Relaxed structures: Pnma SrZnO2(101) on P63/mmc InGaO3(10-12)

1 cell of SrZnO2(101) on 1 of InGaO3(10-12), with [010] along [1-210]; the film is strained by +4.9% and −0.3% in the plane and −2.5% along its normal. The learned potential PET-MAD placed the film on the substrate, for up to three pairs of terminations. DFT then relaxed up to 6 Å on each side of the interface, with the rest of the substrate held and the rest of the film rigid, and the same atoms of each slab alone.

The interface (14 Ga, 14 In, 74 O, 16 Sr and 16 Zn atoms), relaxed in r2SCAN+rVV10:
134
Lattice="3.3215 0 0 0 13.3323 0 0 0 51.2" pbc="T T F"
O 1.643 6.358 6.795
O 1.664 2.352 7.081
O 3.318 10.963 7.567
Ga 0.003 2.117 7.741
In 3.307 5.934 7.839
In 1.659 12.188 8.22
O 3.321 0.28 8.394
Ga 0 9.484 8.687
O 3.319 7.758 9.261
O 0.001 3.117 9.381
O 1.665 5.364 9.359
O 1.662 10.02 9.444
Ga 1.662 3.62 10.181
O 1.662 12.451 10.368
In 1.659 7.049 10.631
In 0.001 0.505 10.662
O 1.663 1.823 11.071
Ga 1.661 10.677 11.223
O 1.661 8.874 11.917
O 1.66 4.423 11.959
O 0 6.609 11.953
O 0.001 11.049 12.016
O 0 0.339 12.847
Ga 0 4.827 12.826
In 1.661 1.701 13.259
In 0 8.367 13.259
O 0 3.063 13.67
Ga 0 11.907 13.691
O 0 10.143 14.535
O 0 5.655 14.556
O 1.661 7.832 14.577
O 1.661 12.321 14.556
O 1.661 1.58 15.442
Ga 1.661 6.069 15.421
In 0 2.942 15.854
In 1.661 9.608 15.854
O 1.661 4.305 16.265
Ga 1.661 13.148 16.286
O 1.661 11.385 17.13
O 0 0.23 17.151
O 1.661 6.896 17.151
O 0 9.074 17.172
O 0 2.821 18.037
Ga 0 7.31 18.016
In 1.661 4.184 18.448
In 0 10.85 18.448
Ga 0 1.057 18.881
O 0 5.546 18.86
O 3.31 8.205 19.686
O 0.008 12.644 19.703
O 1.661 1.45 19.801
O 1.663 10.376 19.774
Ga 1.646 8.622 20.531
O 1.661 4.022 20.663
In 3.318 5.393 20.984
In 1.677 12.189 21.047
O 1.655 6.768 21.239
Ga 1.673 2.201 21.581
O 1.605 9.183 22.35
O 0.052 11.504 22.272
O 0.011 2.729 22.391
O 1.687 0.479 22.462
O 3.302 5.625 23.185
In 1.636 7.119 23.317
Ga 3.186 9.927 23.32
Ga 3.314 3.893 23.852
In 3.006 12.915 23.959
O 3.315 8.185 24.216
O 2.192 10.967 24.543
O 1.653 3.671 24.621
O 1.286 0.116 25.28
Zn 1.608 1.957 25.768
Sr 1.803 8.194 26.314
O 3.264 2.515 26.602
Zn 1.873 11.121 26.573
O 0.14 6.376 26.66
O 0.227 10.054 26.865
Sr 1.778 4.574 27.233
Sr 0.141 0.518 28.222
O 1.827 12.03 28.531
Zn 0.142 6.901 28.601
O 1.806 7.969 28.853
O 0.128 5.005 29.157
O 1.776 2.098 29.263
Sr 0.149 9.943 29.274
Zn 0.115 3.071 29.7
Zn 1.801 12.315 30.547
Sr 1.798 5.445 31.036
O 1.798 10.363 31.123
O 0.137 13.166 31.231
O 0.137 3.467 31.581
O 0.137 7.415 31.624
Zn 1.798 8.51 31.785
Sr 1.798 1.595 32.221
Sr 0.137 11.008 33.059
Zn 0.137 4.091 33.498
O 1.798 5.187 33.657
O 1.798 9.137 33.703
O 1.798 12.761 34.066
O 0.139 2.236 34.153
Sr 0.137 7.155 34.245
Zn 0.137 0.288 34.704
Zn 1.798 9.548 35.604
Sr 1.798 2.679 36.061
O 1.798 7.596 36.148
O 0.137 10.4 36.256
O 0.137 0.701 36.606
O 0.137 4.649 36.649
Zn 1.798 5.744 36.81
Sr 1.798 12.161 37.246
Sr 0.137 8.242 38.084
Zn 0.137 1.325 38.523
O 1.798 2.421 38.682
O 1.798 6.371 38.728
O 1.798 9.994 39.091
O 0.139 12.802 39.178
Sr 0.137 4.389 39.27
Zn 0.137 10.854 39.729
Zn 1.798 6.687 40.679
Sr 1.798 13.145 41.079
O 1.798 4.725 41.218
O 0.137 7.573 41.213
O 0.138 1.749 41.59
O 0.135 11.295 41.604
Zn 1.799 2.849 41.781
Sr 1.798 9.387 42.096
Sr 0.137 5.147 43.227
Zn 0.138 11.66 43.651
O 1.798 3.226 43.767
O 1.799 12.865 43.778
O 0.136 9.747 43.897
Sr 0.14 1.478 44.067
O 1.8 6.944 44.133
Zn 0.14 7.95 44.387

The strained slab of Pnma SrZnO2(101) alone (32 O, 16 Sr and 16 Zn atoms), relaxed in r2SCAN+rVV10:
64
Lattice="3.3215 0 0 0 13.3323 0 0 0 32" pbc="T T F"
Zn 1.796 1.95 6.782
O 0.135 2.958 7.016
Sr 1.796 8.43 7.078
O 1.795 0.156 7.266
O 0.135 6.676 7.367
O 0.135 10.365 7.383
Zn 1.796 11.576 7.521
Sr 1.795 4.762 7.921
Sr 0.135 0.502 9.082
Zn 0.135 7.054 9.359
O 1.796 8.155 9.539
O 1.796 11.937 9.558
O 1.796 2.318 9.934
O 0.135 5.173 9.915
Sr 0.135 10.082 10.067
Zn 0.135 3.208 10.468
Zn 1.796 12.356 11.456
Sr 1.796 5.502 11.87
O 1.796 10.419 11.957
O 0.135 13.222 12.065
O 0.135 3.523 12.414
O 0.135 7.471 12.457
Zn 1.796 8.566 12.618
Sr 1.795 1.651 13.054
Sr 0.134 11.064 13.893
Zn 0.135 4.148 14.331
O 1.796 5.243 14.491
O 1.796 9.193 14.536
O 1.796 12.817 14.9
O 0.137 2.292 14.986
Sr 0.135 7.212 15.079
Zn 0.135 0.344 15.537
Zn 1.796 9.604 16.438
Sr 1.796 2.735 16.895
O 1.796 7.652 16.982
O 0.135 10.456 17.09
O 0.135 0.757 17.439
O 0.135 4.705 17.482
Zn 1.796 5.8 17.643
Sr 1.795 12.217 18.079
Sr 0.134 8.298 18.918
Zn 0.135 1.381 19.356
O 1.796 2.477 19.515
O 1.796 6.427 19.561
O 1.796 10.05 19.925
O 0.137 12.858 20.011
Sr 0.135 4.446 20.104
Zn 0.135 10.91 20.562
Zn 1.796 6.744 21.513
Sr 1.796 13.201 21.913
O 0.135 7.63 22.046
O 1.796 4.781 22.051
O 0.136 1.805 22.424
O 0.133 11.351 22.437
Zn 1.796 2.906 22.614
Sr 1.796 9.443 22.93
Sr 0.134 5.203 24.06
Zn 0.136 11.716 24.484
O 1.796 3.282 24.6
O 1.796 12.921 24.611
O 0.134 9.803 24.73
Sr 0.138 1.534 24.9
O 1.798 7 24.966
Zn 0.138 8.006 25.221

The interface (14 Ga, 14 In, 74 O, 16 Sr and 16 Zn atoms), relaxed in r2SCAN+rVV10:
134
Lattice="3.3215 0 0 0 13.3323 0 0 0 51.2" pbc="T T F"
O 1.643 6.358 6.634
O 1.664 2.352 6.92
O 3.318 10.963 7.406
Ga 0.003 2.117 7.58
In 3.307 5.934 7.678
In 1.659 12.188 8.059
O 3.321 0.28 8.233
Ga 0 9.484 8.526
O 3.319 7.758 9.1
O 0.001 3.117 9.22
O 1.665 5.364 9.198
O 1.662 10.02 9.283
Ga 1.662 3.62 10.02
O 1.662 12.451 10.208
In 0.001 0.505 10.501
In 1.659 7.049 10.471
O 1.663 1.823 10.91
Ga 1.661 10.677 11.062
O 1.66 4.423 11.798
O 0 6.609 11.792
O 1.661 8.874 11.756
O 0.001 11.049 11.855
O 0 0.339 12.687
Ga 0 4.827 12.665
In 1.661 1.701 13.098
In 0 8.367 13.098
O 0 3.063 13.509
Ga 0 11.907 13.53
O 0 5.655 14.395
O 1.661 7.832 14.416
O 0 10.143 14.374
O 1.661 12.321 14.395
O 1.661 1.58 15.281
Ga 1.661 6.069 15.26
In 0 2.942 15.693
In 1.661 9.608 15.693
O 1.661 4.305 16.104
Ga 1.661 13.148 16.125
O 0 0.23 16.99
O 1.661 6.896 16.99
O 0 9.074 17.011
O 1.661 11.385 16.969
O 0 2.821 17.876
Ga 0 7.31 17.855
In 1.661 4.184 18.288
In 0 10.85 18.288
Ga 0 1.057 18.72
O 0 5.546 18.699
O 0.018 12.644 19.514
O 3.285 8.168 19.562
O 1.662 10.332 19.593
O 1.664 1.424 19.654
Ga 1.615 8.602 20.415
O 1.649 4.038 20.495
In 1.695 12.146 20.828
In 3.299 5.399 20.856
O 1.635 6.768 21.169
Ga 1.666 2.217 21.389
O 0.054 11.447 21.967
O 0.005 2.655 22.149
O 1.511 9.2 22.25
O 1.694 0.422 22.348
O 3.275 5.51 23.104
Ga 3.106 9.926 23.151
In 1.528 7.067 23.257
In 0.038 12.996 23.576
Ga 0.004 3.739 23.717
O 3.175 8.126 24.063
O 1.663 3.328 24.365
O 2.539 11.201 24.386
O 0.261 0.679 25.368
Zn 1.817 1.824 25.795
Sr 2.594 7.82 26.49
O 0.93 9.589 26.682
Sr 2.595 11.39 26.834
O 0.898 5.995 26.942
O 2.553 2.963 27.088
Zn 2.54 4.901 27.303
Zn 0.918 9.345 28.607
Sr 0.877 2.776 28.892
O 0.912 11.286 28.907
O 2.576 8.396 29.105
O 2.557 4.755 29.358
O 2.55 0.825 29.486
Zn 0.889 13.094 29.61
Sr 0.898 6.562 29.977
Sr 2.56 10.651 30.952
Zn 2.556 4.216 31.317
O 0.895 3.12 31.476
O 0.895 12.503 31.522
O 0.895 8.879 31.886
O 2.557 6.071 31.972
Sr 2.555 1.152 32.065
Zn 2.556 8.02 32.523
Zn 0.895 12.092 33.423
Sr 0.895 5.628 33.881
O 0.895 0.711 33.968
O 2.556 11.24 34.076
O 2.555 7.607 34.425
O 2.555 3.659 34.468
Zn 0.895 2.564 34.629
Sr 0.894 9.479 35.065
Sr 2.555 0.066 35.904
Zn 2.556 6.982 36.342
O 0.895 1.937 36.547
O 0.895 5.887 36.501
O 0.895 11.646 36.911
O 2.557 8.838 36.997
Sr 2.555 3.918 37.09
Zn 2.556 10.786 37.548
Zn 0.895 1.526 38.449
Sr 0.895 8.395 38.906
O 0.895 3.477 38.993
O 2.556 0.674 39.101
O 2.555 6.425 39.493
O 2.555 10.373 39.45
Zn 0.895 5.33 39.654
Sr 0.894 12.222 40.003
Sr 2.554 3.003 41.019
Zn 2.557 9.8 41.415
O 0.896 8.741 41.501
O 0.893 4.783 41.597
O 0.896 1.21 42.004
Sr 2.555 6.74 42.048
O 2.556 11.701 41.952
Zn 2.556 0.248 42.443
Zn 0.894 4.666 43.669
O 0.894 6.579 43.834
Sr 0.896 11.389 43.937
O 2.555 3.544 43.995
Zn 0.896 8.378 44.291
O 2.557 9.458 44.299
O 2.554 13.309 44.412
Sr 0.895 1.776 44.517

The strained slab of Pnma SrZnO2(101) alone (32 O, 16 Sr and 16 Zn atoms), relaxed in r2SCAN+rVV10:
64
Lattice="3.3215 0 0 0 13.3323 0 0 0 32" pbc="T T F"
Sr 2.536 7.76 6.982
O 0.875 9.557 7.074
O 0.875 0.069 7.207
Zn 2.536 1.143 7.252
O 0.875 5.995 7.488
Sr 2.534 11.474 7.566
O 2.535 2.958 7.656
Zn 2.536 4.875 7.824
Zn 0.875 9.288 9.045
Sr 0.875 2.811 9.444
O 2.536 8.318 9.481
O 0.876 11.171 9.531
O 2.536 4.764 9.886
O 2.536 0.803 9.963
Zn 0.875 13.075 10.078
Sr 0.875 6.548 10.477
Sr 2.536 10.652 11.496
Zn 2.536 4.216 11.832
O 0.875 3.121 11.991
O 0.875 12.503 12.036
O 0.875 8.88 12.4
O 2.537 6.072 12.486
Sr 2.536 1.152 12.579
Zn 2.536 8.02 13.037
Zn 0.875 12.092 13.938
Sr 0.875 5.629 14.395
O 0.875 0.712 14.482
O 2.536 11.241 14.59
O 2.536 7.607 14.939
O 2.536 3.659 14.982
Zn 0.875 2.564 15.143
Sr 0.875 9.479 15.579
Sr 2.535 0.066 16.418
Zn 2.536 6.983 16.857
O 0.875 5.887 17.016
O 0.875 1.937 17.061
O 0.875 11.646 17.425
O 2.537 8.838 17.512
Sr 2.536 3.919 17.604
Zn 2.536 10.786 18.062
Zn 0.875 1.526 18.963
Sr 0.875 8.395 19.42
O 0.875 3.478 19.507
O 2.536 0.674 19.615
O 2.536 6.425 20.008
O 2.536 10.373 19.964
Zn 0.875 5.33 20.168
Sr 0.875 12.222 20.517
Sr 2.535 3.004 21.533
Zn 2.537 9.8 21.929
O 0.876 8.742 22.015
O 0.874 4.783 22.112
O 0.876 1.21 22.518
O 2.536 11.701 22.467
Sr 2.536 6.74 22.562
Zn 2.537 0.248 22.957
Zn 0.875 4.666 24.183
O 0.874 6.58 24.348
O 2.535 3.544 24.509
Sr 0.876 11.39 24.451
Zn 0.877 8.378 24.806
O 2.538 9.459 24.813
O 2.535 13.31 24.926
Sr 0.876 1.776 25.031
